Relaxed point defects in Sn3Hf2O10 (Cmmm)

Each is one defect in a periodic cell, named by the atoms that it adds and removes. Nearby atoms may have rearranged, and its site needn't be the most stable one. Unless it was free, the lattice is the bulk crystal's, which may come from another functional.

Hf in place of one O atom (Hf17O79Sn24, charge +2), loosely relaxed in r2SCAN:
120
Lattice="0 6.78 -6.4162 0 -6.78 -6.4162 -16.949 -3.39 0" pbc="T T T"
O -16.927 -4.751 -11.229
Sn -12.816 -3.548 -11.229
O -10.297 -2.071 -11.228
O -3.389 -2.103 -11.229
Hf -15.004 -1.882 -11.228
O -6.716 -1.322 -11.228
Sn -3.427 -0.036 -11.229
O -0.096 1.247 -11.229
O -15.69 -0.245 -9.809
O -8.026 -3.39 -9.665
Sn -13.474 0.192 -9.66
Hf -10.037 -3.36 -9.57
O -5.407 -3.406 -9.588
Sn -3.359 -3.416 -9.619
O -1.291 -3.373 -9.613
O -15.027 -3.161 -9.618
Sn -0.123 -0.162 -9.557
O -2.114 -0.089 -9.621
O -8.835 -0.045 -9.643
Hf -6.767 -0.002 -9.624
O -4.701 0.001 -9.614
O -11.453 0.101 -9.618
O -12.093 -3.556 -9.321
O -13.577 -1.235 -8.087
O -10.023 2.093 -8.059
Sn -16.942 -6.866 -8.006
Hf -10.116 -6.741 -8.029
O -6.787 -5.463 -8.019
O -13.726 -5.383 -7.998
O -10.023 -4.687 -7.981
O -3.367 -4.745 -8.022
Hf -6.763 -3.39 -8.007
Sn -13.617 -3.3 -8.006
O -3.397 -2.099 -8.016
O -10.102 -2.033 -8.012
O -6.784 -1.317 -8.012
Sn -16.942 -0.086 -8.034
Hf -10.116 0.039 -8.011
Sn -3.405 -0.032 -8.001
O -6.788 1.317 -8.021
O -0.11 1.262 -8.034
O -13.726 1.397 -8.043
O -3.367 2.035 -8.018
Hf -6.763 3.39 -8.032
O -16.883 -4.793 -7.941
O -12.093 3.224 -6.72
O -1.373 -3.399 -6.473
Sn -13.565 0.044 -6.453
O -11.516 0.044 -6.471
Hf -10.037 3.42 -6.47
O -5.407 3.373 -6.452
Sn -0.123 6.618 -6.484
O -2.114 -6.869 -6.421
O -8.835 -6.826 -6.398
Hf -6.767 -6.782 -6.417
O -4.701 -6.779 -6.427
O -11.453 -6.679 -6.422
Sn -13.473 -6.588 -6.38
Hf -10.183 -3.356 -6.408
O -8.097 -3.356 -6.416
O -5.466 -3.409 -6.4
Sn -3.446 -3.424 -6.427
O -14.915 -3.264 -6.418
O -12.266 -3.309 -6.426
O -2.062 -0.051 -6.417
O -15.634 -0.028 -6.434
Hf -6.782 0.004 -6.408
O -4.7 -0.029 -6.4
Sn -0.013 0.018 -6.41
O -8.87 0.066 -6.365
O -8.027 3.39 -6.375
Sn -3.359 3.364 -6.422
O -1.291 3.408 -6.427
O -15.027 3.619 -6.425
O -15.69 -7.026 -6.231
Hf -10.124 -6.752 -4.812
O -6.796 -5.464 -4.812
O -13.597 -5.245 -4.812
O -16.922 -4.682 -4.812
O -10.157 -4.679 -4.812
O -3.34 -4.742 -4.812
Hf -6.822 -3.387 -4.812
Sn -0.29 -3.269 -4.812
Sn -13.572 -3.231 -4.812
O -3.319 -2.116 -4.812
O -10.2 -2.028 -4.812
O -6.789 -1.313 -4.812
O -13.561 -1.22 -4.812
Sn -16.946 -0.035 -4.812
Hf -10.232 0.031 -4.812
Sn -3.373 -0.029 -4.813
O -13.519 1.325 -4.812
O -6.724 1.323 -4.812
O -0.039 1.315 -4.812
O -3.347 2.047 -4.812
O -10.359 2.135 -4.812
Hf -6.642 3.39 -4.812
O -8.87 0.066 -3.259
Hf -10.183 -3.356 -3.216
O -8.097 -3.355 -3.208
O -5.466 -3.409 -3.223
Sn -3.446 -3.423 -3.198
O -1.373 -3.398 -3.15
O -14.914 -3.264 -3.206
O -12.265 -3.309 -3.199
O -2.061 -0.051 -3.209
O -15.634 -0.029 -3.19
Sn -13.565 0.044 -3.171
O -11.516 0.044 -3.153
Hf -6.782 0.004 -3.216
O -4.7 -0.029 -3.225
Sn -0.012 0.018 -3.214
O -16.882 -4.793 -1.683
Sn -13.615 -3.3 -1.619
O -3.398 -2.099 -1.609
O -10.102 -2.033 -1.612
O -6.784 -1.317 -1.612
Sn -3.406 -0.032 -1.625
O -0.11 1.262 -1.59
O -13.577 -1.235 -1.537

Hf in place of one O atom (Hf17O79Sn24, charge +4), relaxed in r2SCAN:
120
Lattice="0 6.78 -6.4162 0 -6.78 -6.4162 -16.949 -3.39 0" pbc="T T T"
O -14.93 -3.011 -12.678
O -16.827 -4.773 -11.229
Sn -13.401 -3.428 -11.229
O -3.368 -2.181 -11.229
O -10.142 -2.037 -11.23
O -6.707 -1.38 -11.23
Sn -3.391 -0.147 -11.229
O -0.231 1.149 -11.229
O -14.93 -3.011 -9.78
O -8.039 -3.43 -9.652
O -15.569 -0.065 -9.651
O -5.382 -3.494 -9.61
Sn -3.337 -3.471 -9.626
Hf -10.082 -3.356 -9.625
O -1.271 -3.36 -9.594
O -12.225 -3.304 -9.608
O -2.077 -0.218 -9.595
Sn -0.065 -0.166 -9.594
Hf -6.745 -0.06 -9.62
O -4.657 -0.066 -9.604
O -8.811 -0.012 -9.602
O -11.431 0.083 -9.647
Sn -13.415 0.241 -9.565
O -13.631 -5.293 -8.079
O -3.255 -4.908 -8.104
Sn -16.936 -0.008 -8.072
O -0.085 1.311 -8.1
Sn -16.935 -6.788 -7.97
Hf -10.13 -6.748 -8.037
O -6.748 -5.527 -8.034
O -10.146 -4.677 -8.031
Hf -6.759 -3.455 -8.036
Sn -13.528 -3.219 -8.035
O -3.413 -2.239 -7.982
O -10.144 -2.04 -8.026
O -6.733 -1.383 -8.014
O -13.496 -1.179 -8.046
Sn -3.371 -0.198 -7.995
Hf -10.129 0.032 -8.006
O -6.748 1.253 -8.01
O -13.63 1.486 -7.964
O -10.145 2.103 -8.012
Hf -6.759 3.325 -8.007
O -16.813 -4.718 -7.937
O -3.254 1.872 -7.939
Sn -13.415 -6.538 -6.478
Sn -3.479 -3.681 -6.491
O -15.628 -0.034 -6.458
O -2.076 -6.997 -6.448
O -15.568 -6.845 -6.39
O -8.811 -6.791 -6.441
Hf -6.745 -6.84 -6.422
O -4.657 -6.845 -6.438
O -11.432 -6.697 -6.396
O -5.454 -3.526 -6.405
Hf -10.14 -3.361 -6.421
O -8.072 -3.412 -6.436
O -1.383 -3.378 -6.416
O -12.229 -3.336 -6.437
Sn -16.838 -3.239 -6.447
O -14.825 -3.193 -6.443
Hf -6.804 -0.065 -6.416
O -4.666 -0.096 -6.421
O -8.851 0.009 -6.391
Sn -13.558 0.07 -6.421
O -11.511 0.076 -6.433
O -8.039 3.349 -6.391
O -5.382 3.285 -6.433
Sn -3.337 3.309 -6.416
Hf -10.082 3.423 -6.418
O -1.271 3.42 -6.448
O -12.225 3.475 -6.434
Sn -0.065 6.615 -6.448
O -1.958 -0.355 -6.267
Hf -15.54 -8.002 -4.812
Hf -10.058 -6.742 -4.813
O -6.764 -5.53 -4.813
O -13.573 -5.315 -4.813
O -3.325 -4.864 -4.813
O -10.125 -4.674 -4.813
O -16.624 -4.566 -4.813
Hf -6.819 -3.46 -4.813
Sn -13.497 -3.248 -4.813
O -3.349 -2.233 -4.813
Sn -1.329 -2.186 -4.814
O -10.177 -2.042 -4.814
O -6.738 -1.387 -4.814
O -13.54 -1.215 -4.813
Sn -16.918 -0.007 -4.813
Hf -10.213 0.031 -4.814
Sn -3.484 0.017 -4.813
O -6.69 1.249 -4.813
O -13.647 1.377 -4.813
O -0.048 1.369 -4.813
O -3.244 2.003 -4.813
O -10.211 2.111 -4.813
Hf -6.678 3.328 -4.813
O -1.959 -0.353 -3.358
O -5.453 -3.526 -3.222
Hf -10.14 -3.36 -3.206
O -8.072 -3.411 -3.191
O -1.383 -3.377 -3.211
O -12.229 -3.334 -3.189
Sn -16.839 -3.239 -3.179
O -14.825 -3.193 -3.182
Hf -6.804 -0.066 -3.21
O -4.667 -0.097 -3.204
O -15.628 -0.034 -3.169
O -8.852 0.008 -3.236
Sn -13.558 0.07 -3.205
O -11.511 0.076 -3.194
Sn -3.479 -3.68 -3.135
O -16.813 -4.718 -1.689
Sn -13.529 -3.219 -1.591
O -3.413 -2.24 -1.643
O -10.144 -2.04 -1.6
O -6.734 -1.383 -1.612
O -13.496 -1.178 -1.579
Sn -3.371 -0.198 -1.631
O -0.084 1.311 -1.526

Hf in place of one O atom (Hf17O79Sn24, charge +6), loosely relaxed in r2SCAN:
120
Lattice="0 6.78 -6.4162 0 -6.78 -6.4162 -16.949 -3.39 0" pbc="T T T"
O -14.975 -3.062 -12.761
O -16.853 -4.836 -11.229
O -3.363 -2.205 -11.229
O -10.129 -1.886 -11.23
Hf -15.33 -1.693 -11.23
O -6.766 -1.316 -11.229
Sn -3.397 -0.171 -11.229
O -0.181 1.12 -11.229
O -12.162 -3.263 -9.672
O -14.975 -3.061 -9.699
O -15.398 -0.251 -9.711
O -5.387 -3.459 -9.608
Sn -3.332 -3.491 -9.62
O -1.273 -3.403 -9.564
O -8.029 -3.331 -9.643
Hf -9.996 -3.059 -9.552
O -2.08 -0.251 -9.598
Sn -0.067 -0.265 -9.56
O -4.68 -0.074 -9.605
Hf -6.754 -0.003 -9.617
O -8.894 0.082 -9.564
O -11.518 0.189 -9.646
Sn -13.484 0.428 -9.43
O -13.707 -5.275 -8.25
Sn -13.567 -3.21 -8.164
O -3.303 -4.925 -8.096
O -10.147 -4.524 -8.077
O -13.355 -1.166 -8.065
Sn -16.917 -0.115 -8.116
O -0.128 1.226 -8.094
Hf -10.182 -6.558 -8.049
O -6.75 -5.467 -8.028
Hf -6.736 -3.397 -8.019
O -3.424 -2.259 -7.972
O -6.767 -1.324 -8.013
Sn -3.369 -0.215 -7.992
Hf -10.181 0.222 -7.995
O -6.75 1.313 -8.014
O -10.147 2.255 -7.965
Hf -6.735 3.383 -8.024
Sn -16.916 -6.895 -7.927
O -16.783 -4.828 -7.908
O -10.243 -1.87 -7.942
O -3.303 1.856 -7.946
O -13.707 1.505 -7.794
Sn -13.484 -6.351 -6.613
O -8.895 -6.699 -6.477
Sn -3.492 -3.697 -6.484
O -12.279 -3.451 -6.484
O -8.122 -3.35 -6.45
O -14.813 -3.252 -6.472
O -15.669 -0.202 -6.463
O -1.273 3.378 -6.478
Hf -9.997 3.721 -6.491
Sn -0.068 6.515 -6.482
O -2.08 -7.032 -6.444
O -4.68 -6.855 -6.437
Hf -6.754 -6.784 -6.425
O -11.517 -6.592 -6.396
O -5.475 -3.472 -6.372
O -1.361 -3.469 -6.421
Sn -16.841 -3.306 -6.448
Hf -10.185 -3.294 -6.427
Sn -13.65 -0.074 -6.395
O -4.663 -0.115 -6.397
Hf -6.757 -0.003 -6.424
O -8.867 0.104 -6.435
O -5.386 3.321 -6.435
Sn -3.332 3.289 -6.422
O -8.029 3.449 -6.4
O -12.161 3.513 -6.374
O -15.398 -7.031 -6.332
O -1.953 -0.382 -6.295
O -11.594 0.408 -6.254
Hf -10.097 -6.609 -4.812
O -6.844 -5.478 -4.813
O -13.599 -5.435 -4.814
O -3.347 -4.887 -4.813
O -16.602 -4.63 -4.813
O -10.168 -4.57 -4.813
Hf -6.868 -3.402 -4.812
Sn -13.521 -3.349 -4.814
O -3.284 -2.269 -4.813
Sn -1.256 -2.323 -4.812
O -10.265 -1.953 -4.813
O -13.456 -1.335 -4.813
O -6.844 -1.319 -4.813
Hf -10.032 0.028 -4.812
Sn -3.418 -0.021 -4.813
O -13.898 1.255 -4.813
O -6.736 1.311 -4.813
O -0.061 1.298 -4.814
O -3.247 1.981 -4.813
Sn -12.232 2.27 -4.814
O -10.205 2.274 -4.813
Sn -0.047 3.315 -4.813
Hf -6.646 3.388 -4.813
O -11.596 0.409 -3.373
O -5.475 -3.473 -3.254
O -1.953 -0.383 -3.332
O -1.362 -3.47 -3.205
O -8.122 -3.35 -3.175
Sn -16.841 -3.305 -3.179
O -14.812 -3.253 -3.155
Hf -10.185 -3.294 -3.2
O -15.669 -0.204 -3.163
Sn -13.651 -0.075 -3.231
O -4.663 -0.114 -3.23
Hf -6.757 -0.003 -3.203
O -8.867 0.104 -3.19
Sn -3.492 -3.697 -3.142
O -12.279 -3.452 -3.144
O -16.783 -4.828 -1.719
O -3.424 -2.259 -1.654
O -10.242 -1.87 -1.685
O -6.767 -1.323 -1.613
O -13.354 -1.166 -1.561
Sn -3.369 -0.216 -1.634
Sn -13.566 -3.211 -1.463
O -0.129 1.226 -1.532

Hf in place of one O atom (Hf17O79Sn24, charge +3, atomic moments summing to 0.8 μB), loosely relaxed in r2SCAN:
120
Lattice="0 6.78 -6.4162 0 -6.78 -6.4162 -16.949 -3.39 0" pbc="T T T"
O -16.92 -4.786 -11.229
Sn -12.658 -3.79 -11.228
O -3.373 -2.11 -11.228
Hf -14.966 -1.952 -11.228
O -10.219 -2.003 -11.228
O -6.747 -1.302 -11.228
Sn -3.419 -0.043 -11.229
O -0.051 1.214 -11.229
O -15.66 -0.304 -9.82
O -8.035 -3.385 -9.67
O -14.967 -3.229 -9.659
Sn -13.466 0.143 -9.652
O -5.408 -3.38 -9.586
Sn -3.358 -3.423 -9.616
O -1.289 -3.407 -9.607
Hf -10.014 -3.234 -9.55
Sn -0.111 -0.217 -9.552
O -2.101 -0.096 -9.62
O -8.843 0.026 -9.623
Hf -6.764 0.019 -9.622
O -4.7 -0.005 -9.617
O -11.449 0.118 -9.617
O -12.125 -3.366 -9.352
O -13.604 -1.266 -8.081
O -0.062 1.215 -8.051
Sn -16.94 -6.909 -8.001
Hf -10.123 -6.661 -8.039
O -13.695 -5.412 -8.014
O -6.779 -5.442 -8.022
O -3.374 -4.751 -8.019
O -10.085 -4.613 -8.012
Hf -6.753 -3.372 -8.003
Sn -13.633 -3.329 -8
O -3.382 -2.105 -8.013
O -10.099 -1.967 -7.989
O -6.81 -1.297 -8.01
Sn -16.94 -0.129 -8.039
Sn -3.407 -0.039 -8.002
Hf -10.123 0.119 -8.001
O -6.78 1.338 -8.019
O -13.695 1.368 -8.026
O -3.374 2.029 -8.021
O -10.085 2.167 -8.028
Hf -6.753 3.408 -8.036
O -16.86 -4.833 -7.935
O -12.126 3.414 -6.689
O -1.358 -3.436 -6.469
Sn -13.587 -0.03 -6.453
O -11.539 0.078 -6.462
O -5.408 3.4 -6.454
Hf -10.014 3.546 -6.49
Sn -0.111 6.563 -6.488
O -2.101 -6.876 -6.421
O -8.843 -6.755 -6.417
Hf -6.764 -6.761 -6.419
O -4.7 -6.786 -6.425
O -11.449 -6.662 -6.424
Sn -13.467 -6.637 -6.388
O -5.467 -3.388 -6.395
Sn -3.44 -3.429 -6.425
O -14.916 -3.306 -6.411
O -12.272 -3.327 -6.431
Hf -10.187 -3.318 -6.405
O -8.108 -3.349 -6.422
O -15.644 -0.072 -6.434
O -2.061 -0.054 -6.42
Hf -6.785 0.028 -6.406
O -4.706 -0.036 -6.401
Sn -0.016 -0.013 -6.408
O -8.889 0.152 -6.35
O -8.035 3.396 -6.371
Sn -3.358 3.357 -6.424
O -1.289 3.374 -6.433
O -14.967 3.551 -6.382
O -15.66 -7.083 -6.22
Hf -10.11 -6.691 -4.812
O -6.797 -5.446 -4.812
O -13.603 -5.307 -4.812
O -16.916 -4.712 -4.812
O -3.339 -4.748 -4.812
O -10.165 -4.629 -4.812
Hf -6.83 -3.37 -4.812
Sn -13.571 -3.289 -4.812
Sn -0.272 -3.295 -4.812
O -3.303 -2.122 -4.812
O -10.218 -1.98 -4.812
O -13.554 -1.276 -4.812
O -6.825 -1.294 -4.812
Sn -3.377 -0.034 -4.813
Hf -10.244 0.054 -4.812
O -13.611 1.258 -4.812
O -6.709 1.345 -4.812
O -0.036 1.283 -4.812
O -3.357 2.042 -4.812
O -10.578 2.224 -4.812
Sn -0.007 3.317 -4.812
Hf -6.631 3.409 -4.812
O -8.889 0.152 -3.274
O -5.468 -3.388 -3.228
Sn -3.441 -3.429 -3.2
O -1.358 -3.436 -3.155
O -14.915 -3.307 -3.213
O -12.272 -3.327 -3.193
Hf -10.187 -3.318 -3.219
O -8.108 -3.348 -3.201
O -15.644 -0.072 -3.19
O -2.061 -0.054 -3.205
Sn -13.588 -0.03 -3.171
Hf -6.785 0.028 -3.218
O -4.706 -0.036 -3.225
Sn -0.016 -0.013 -3.216
O -11.54 0.079 -3.162
O -16.86 -4.833 -1.689
Sn -13.633 -3.329 -1.624
O -3.382 -2.105 -1.611
O -10.099 -1.967 -1.635
O -6.81 -1.297 -1.614
Sn -3.407 -0.039 -1.623
O -0.062 1.215 -1.574
O -13.604 -1.266 -1.544

Hf in place of one O atom (Hf17O79Sn24, charge +5, atomic moments summing to 0.6 μB), relaxed in r2SCAN:
120
Lattice="0 6.78 -6.4162 0 -6.78 -6.4162 -16.949 -3.39 0" pbc="T T T"
O -14.901 -2.963 -12.63
O -16.797 -4.754 -11.23
Sn -13.398 -3.531 -11.229
O -3.359 -2.18 -11.229
O -10.133 -2.04 -11.229
O -6.72 -1.382 -11.229
Sn -3.404 -0.147 -11.229
O -0.247 1.18 -11.229
O -14.901 -2.963 -9.829
O -11.475 0.074 -9.651
O -5.378 -3.495 -9.609
Sn -3.334 -3.468 -9.625
Hf -10.07 -3.36 -9.627
O -8.04 -3.437 -9.649
O -12.231 -3.263 -9.639
O -1.262 -3.349 -9.591
O -2.08 -0.214 -9.596
Sn -0.078 -0.158 -9.593
O -15.499 -0.066 -9.649
Hf -6.755 -0.063 -9.62
O -4.664 -0.069 -9.603
O -8.835 -0.01 -9.603
Sn -13.424 0.36 -9.48
O -13.652 -5.25 -8.169
O -3.238 -4.907 -8.103
Sn -13.514 -3.183 -8.054
O -13.495 -1.155 -8.065
Sn -16.927 0.001 -8.076
O -0.053 1.316 -8.112
Sn -16.927 -6.779 -7.967
Hf -10.135 -6.755 -8.042
O -6.757 -5.53 -8.033
O -10.17 -4.684 -8.035
Hf -6.751 -3.459 -8.034
O -3.398 -2.239 -7.978
O -10.17 -2.047 -8.025
O -6.745 -1.385 -8.014
Sn -3.378 -0.197 -7.996
Hf -10.135 0.025 -8.001
O -6.757 1.25 -8.01
O -10.17 2.096 -8.007
Hf -6.751 3.321 -8.009
O -16.789 -4.71 -7.945
O -13.652 1.53 -7.874
O -3.237 1.873 -7.939
Sn -13.425 -6.42 -6.562
Sn -3.466 -3.681 -6.49
O -14.813 -3.211 -6.455
O -15.627 -0.052 -6.456
O -1.262 3.431 -6.452
O -2.08 -6.994 -6.446
O -15.499 -6.846 -6.393
O -8.835 -6.79 -6.44
Hf -6.755 -6.843 -6.422
O -4.664 -6.849 -6.44
O -11.476 -6.707 -6.391
O -5.445 -3.528 -6.405
O -12.244 -3.39 -6.441
Hf -10.13 -3.372 -6.421
O -8.075 -3.421 -6.434
O -1.351 -3.368 -6.405
Sn -16.833 -3.231 -6.447
Hf -6.808 -0.068 -6.416
O -4.668 -0.094 -6.421
Sn -13.563 0.021 -6.406
O -8.865 0.003 -6.393
O -11.527 0.063 -6.43
O -8.04 3.343 -6.393
O -5.378 3.285 -6.433
Sn -3.334 3.312 -6.418
Hf -10.07 3.42 -6.415
O -12.231 3.516 -6.404
Sn -0.078 6.623 -6.449
O -1.948 -0.353 -6.264
Hf -15.542 -8.029 -4.813
Hf -10.074 -6.751 -4.813
O -6.772 -5.534 -4.813
O -13.596 -5.373 -4.813
O -3.313 -4.864 -4.813
O -10.148 -4.683 -4.813
O -16.606 -4.562 -4.813
Hf -6.808 -3.463 -4.813
Sn -13.499 -3.28 -4.813
O -3.347 -2.233 -4.813
Sn -1.333 -2.153 -4.813
O -10.201 -2.052 -4.813
O -6.747 -1.39 -4.813
O -13.538 -1.261 -4.813
Sn -16.925 0 -4.813
Hf -10.216 0.022 -4.813
Sn -3.488 0.027 -4.813
O -6.698 1.247 -4.813
O -13.681 1.313 -4.813
O -0.034 1.374 -4.813
O -3.23 2.007 -4.813
O -10.237 2.107 -4.813
Hf -6.674 3.326 -4.813
O -1.948 -0.353 -3.362
O -5.445 -3.528 -3.222
O -12.244 -3.39 -3.185
Hf -10.13 -3.371 -3.205
O -8.075 -3.42 -3.192
O -1.351 -3.369 -3.221
Sn -16.834 -3.231 -3.179
O -14.813 -3.211 -3.171
O -15.627 -0.053 -3.17
Hf -6.808 -0.068 -3.21
O -4.668 -0.094 -3.205
Sn -13.563 0.021 -3.22
O -8.865 0.002 -3.234
O -11.527 0.063 -3.197
Sn -3.466 -3.681 -3.137
O -16.789 -4.71 -1.682
Sn -13.514 -3.183 -1.572
O -3.398 -2.239 -1.648
O -10.17 -2.047 -1.602
O -6.745 -1.385 -1.612
O -13.495 -1.155 -1.561
Sn -3.378 -0.197 -1.63
O -0.053 1.316 -1.515

Sn in place of one O atom (Hf16O79Sn25, charge +2), loosely relaxed in r2SCAN:
120
Lattice="0 6.78 -6.4162 0 -6.78 -6.4162 -16.949 -3.39 0" pbc="T T T"
O -16.945 -4.751 -11.229
Sn -13.498 -3.47 -11.231
O -10.139 -2.069 -11.231
O -3.353 -2.082 -11.23
O -13.801 -1.312 -11.23
O -6.773 -1.324 -11.231
Sn -3.377 -0.025 -11.23
O -11.481 -0.008 -9.659
O -14.879 -3.355 -9.649
Hf -10.144 -3.388 -9.627
O -8.086 -3.405 -9.625
O -5.445 -3.399 -9.641
Sn -3.383 -3.405 -9.643
O -1.308 -3.386 -9.624
O -12.243 -3.347 -9.641
Sn -0.002 -0.173 -9.566
O -8.842 0.002 -9.603
Hf -6.769 -0.009 -9.624
O -4.679 0.013 -9.636
O -2.042 -0.01 -9.627
Sn -13.485 0.086 -9.571
O -15.529 -0.11 -9.521
O -1.512 3.395 -9.331
O -13.552 -5.418 -8.071
O -3.496 -4.781 -8.094
O -16.944 -2.101 -8.071
O -3.492 -2.1 -8.053
Sn -16.923 -6.817 -8.036
Hf -10.17 -6.782 -8.037
O -6.737 -5.474 -8.032
O -10.203 -4.71 -8.029
Sn -13.551 -3.352 -8.026
Hf -6.781 -3.401 -8.044
O -10.185 -2.073 -8.024
O -13.488 -1.301 -8.018
O -6.763 -1.33 -8.026
Sn -3.397 -0.054 -8.008
Sn -16.923 -0.036 -8.005
Hf -10.17 -0.002 -8.009
O -6.737 1.306 -8.013
O -13.55 1.361 -7.972
O -3.493 1.999 -7.95
O -10.203 2.07 -8.016
Hf -6.78 3.379 -7.999
O -16.9 -4.75 -7.947
O -1.51 -3.399 -6.708
O -15.53 -6.891 -6.519
Sn -13.486 -6.695 -6.473
Sn -3.531 -3.492 -6.506
O -8.12 -3.41 -6.461
Sn 0 6.614 -6.473
O -11.481 -6.787 -6.387
O -8.843 -6.777 -6.443
Hf -6.769 -6.788 -6.421
O -4.68 -6.765 -6.407
O -2.043 -6.79 -6.417
O -14.879 -3.353 -6.431
O -12.265 -3.411 -6.41
Hf -10.194 -3.393 -6.423
O -5.506 -3.384 -6.369
Sn -16.926 -3.296 -6.434
O -4.679 -0.114 -6.37
O -15.625 -0.013 -6.414
Sn -13.552 -0.02 -6.411
O -11.5 0.002 -6.408
O -8.853 0.007 -6.426
Hf -6.777 -0.019 -6.414
O -2.042 -0.035 -6.427
O -14.874 3.42 -6.397
O -12.241 3.435 -6.403
Hf -10.144 3.392 -6.418
O -8.086 3.374 -6.418
O -5.445 3.377 -6.401
Sn -3.383 3.374 -6.399
O -1.308 3.39 -6.418
Sn -15.963 -8.036 -4.812
Hf -10.106 -6.778 -4.815
O -13.578 -5.46 -4.814
O -6.803 -5.471 -4.814
O -10.152 -4.708 -4.814
O -3.333 -4.715 -4.812
O -16.922 -4.539 -4.814
Sn -13.582 -3.383 -4.814
Hf -6.902 -3.403 -4.814
Sn -0.997 -2.843 -4.813
O -3.067 -2.162 -4.814
O -10.164 -2.077 -4.815
O -13.571 -1.327 -4.813
O -6.842 -1.337 -4.814
Hf -10.169 -0.001 -4.815
Sn -3.349 0.005 -4.813
O -13.584 1.29 -4.814
O -6.752 1.3 -4.814
O 0 1.358 -4.811
O -10.187 2.075 -4.814
O -3.354 2.054 -4.813
Hf -6.754 3.377 -4.813
Sn -0.003 3.37 -4.812
O -5.506 -3.384 -3.258
O -4.68 -0.115 -3.257
O -14.878 -3.356 -3.196
O -12.264 -3.41 -3.218
Hf -10.193 -3.393 -3.206
O -8.12 -3.409 -3.166
Sn -16.925 -3.301 -3.19
O -15.625 -0.006 -3.212
Sn -13.552 -0.02 -3.216
O -11.5 0.002 -3.221
O -8.853 0.006 -3.204
Hf -6.777 -0.02 -3.214
O -2.042 -0.036 -3.199
Sn -3.532 -3.49 -3.12
O -16.897 -4.749 -1.673
Sn -13.549 -3.353 -1.602
O -16.94 -2.101 -1.559
O -10.185 -2.073 -1.605
O -3.499 -2.1 -1.571
O -13.49 -1.301 -1.61
O -6.762 -1.33 -1.601
Sn -3.397 -0.054 -1.618

Sn in place of one O atom (Hf16O79Sn25, charge +4), loosely relaxed in r2SCAN:
120
Lattice="0 6.78 -6.4162 0 -6.78 -6.4162 -16.949 -3.39 0" pbc="T T T"
Sn -13.55 -3.5 -11.229
O -10.199 -2.14 -11.229
O -3.308 -2.049 -11.229
O -13.599 -1.443 -11.229
O -6.768 -1.313 -11.229
O -0.035 -1.266 -11.229
Sn -3.438 -0.035 -11.229
O -15.57 -0.003 -9.685
O -2.025 0.128 -9.654
O -14.921 -3.474 -9.622
O -12.296 -3.453 -9.599
Hf -10.166 -3.453 -9.624
O -8.098 -3.416 -9.627
O -5.435 -3.359 -9.625
Sn -3.387 -3.36 -9.623
O -1.296 -3.358 -9.594
O -11.488 -0.12 -9.624
O -8.869 -0.041 -9.615
Hf -6.808 0.002 -9.622
O -4.693 0.065 -9.644
Sn -16.94 -3.557 -9.525
Sn -13.463 -0.261 -9.55
O -16.865 -2.058 -8.073
O -3.336 -1.971 -8.062
O -13.576 1.19 -8.061
Sn -0.002 3.402 -8.081
Hf -10.162 -6.848 -8.044
O -13.577 -5.59 -7.981
O -6.788 -5.462 -8.021
O -10.204 -4.775 -8.019
O -3.392 -4.628 -7.998
Sn -13.593 -3.548 -8.002
Hf -6.776 -3.391 -8.038
Sn -0.001 -3.378 -7.961
O -10.188 -2.139 -8.018
O -6.775 -1.319 -8.022
Hf -10.162 -0.068 -7.998
Sn -3.43 0.098 -8.028
O -6.788 1.318 -8.021
O -10.204 2.005 -8.022
O -3.391 2.152 -8.044
Hf -6.776 3.389 -8.003
O -13.698 -1.481 -7.932
O -0.051 -1.318 -7.888
Sn -13.463 -7.041 -6.492
Sn -3.442 -3.24 -6.46
Sn -16.94 3.221 -6.518
O -11.488 -6.9 -6.417
O -15.57 -6.783 -6.355
O -8.869 -6.821 -6.427
Hf -6.808 -6.778 -6.42
O -4.693 -6.716 -6.397
O -2.023 -6.651 -6.387
O -12.271 -3.458 -6.442
Hf -10.126 -3.457 -6.424
O -8.09 -3.405 -6.421
O -5.444 -3.387 -6.401
O -1.351 -3.415 -6.412
O -11.555 -0.091 -6.43
Sn -13.593 -0.043 -6.415
O -8.893 -0.049 -6.393
Hf -6.816 -0.001 -6.414
O -4.724 0.028 -6.429
O -15.666 0.081 -6.448
O -2.125 0.144 -6.429
Sn -0.122 0.175 -6.422
O -14.921 3.304 -6.421
O -12.296 3.327 -6.443
Hf -10.166 3.327 -6.417
O -8.098 3.364 -6.415
O -5.435 3.421 -6.417
Sn -3.387 3.42 -6.418
O -1.296 3.424 -6.449
O -14.975 -3.712 -6.243
Hf -10.132 -6.85 -4.813
O -13.551 -5.593 -4.813
Sn -15.561 -5.481 -4.812
O -6.799 -5.462 -4.813
O -10.208 -4.776 -4.812
O -3.134 -4.657 -4.813
Sn -0.982 -4.623 -4.814
Hf -6.792 -3.388 -4.813
Sn -13.414 -3.33 -4.813
O -10.245 -2.147 -4.812
O -16.898 -1.973 -4.813
O -3.385 -2.002 -4.813
O -13.695 -1.35 -4.813
O -6.778 -1.32 -4.813
O -0.308 -1.156 -4.813
Hf -10.226 -0.064 -4.813
Sn -3.455 0.072 -4.813
O -13.601 1.251 -4.812
O -6.778 1.318 -4.813
O -10.24 2.009 -4.812
O -3.367 2.124 -4.813
Hf -6.77 3.388 -4.813
Sn -0.016 3.446 -4.813
O -14.975 -3.712 -3.383
O -12.271 -3.458 -3.184
Hf -10.126 -3.457 -3.2
O -8.09 -3.405 -3.204
O -5.444 -3.387 -3.224
O -1.351 -3.415 -3.214
Sn -3.442 -3.24 -3.167
O -11.555 -0.09 -3.195
Sn -13.593 -0.043 -3.21
O -8.893 -0.048 -3.232
Hf -6.816 -0.001 -3.212
O -4.724 0.028 -3.196
O -15.666 0.079 -3.178
O -2.126 0.144 -3.195
Sn -0.122 0.176 -3.204
O -13.698 -1.481 -1.693
O -0.052 -1.318 -1.739
Sn -13.593 -3.548 -1.624
O -16.864 -2.058 -1.552
O -10.188 -2.139 -1.607
O -3.336 -1.971 -1.564
O -6.776 -1.319 -1.604
Sn -3.43 0.097 -1.595
